Relaxed structures: P6/mmm YSi2(11-20) on Fm-3m Pt(110)

2 cells of YSi2(11-20) on 5 of Pt(110), with [0001] along [001]; the film is strained by −1.0% and −1.2% in the plane and +1.4% along its normal. The learned potential PET-MAD placed the film on the substrate, for up to three pairs of terminations. DFT then relaxed up to 6 Å on each side of the interface, with the rest of the substrate held and the rest of the film rigid, and the same atoms of each slab alone.

The strained slab of P6/mmm YSi2(11-20) alone (24 Si and 12 Y atoms), relaxed in r2SCAN+rVV10:
36
Lattice="0 3.9354 0 -13.9137 0 0 0 0 24" pbc="T T F"
Si -9.956 1.95 6.867
Si -2.999 1.95 6.867
Si -12.35 1.952 6.867
Si -5.393 1.952 6.867
Y -7.675 3.919 7.133
Y -0.718 3.919 7.133
Si -13.449 1.95 8.964
Si -8.857 1.951 8.964
Si -6.492 1.95 8.964
Si -1.9 1.951 8.964
Y -11.153 3.919 8.986
Y -4.197 3.919 8.986
Si -10.006 1.95 10.993
Si -3.049 1.95 10.993
Si -12.303 1.952 10.994
Si -5.346 1.952 10.994
Y -7.676 3.919 11.012
Y -0.719 3.919 11.012
Si -13.475 1.948 13.012
Si -6.519 1.948 13.012
Si -8.834 1.954 13.011
Si -1.877 1.954 13.011
Y -11.153 3.919 12.998
Y -4.197 3.919 12.998
Si -9.961 1.949 15.05
Si -3.004 1.949 15.05
Si -12.349 1.954 15.05
Si -5.392 1.954 15.05
Y -7.676 3.917 15.062
Y -0.719 3.917 15.062
Y -11.156 3.918 16.883
Y -4.199 3.918 16.883
Si -13.428 1.949 17.146
Si -8.882 1.945 17.144
Si -6.471 1.949 17.146
Si -1.925 1.945 17.144
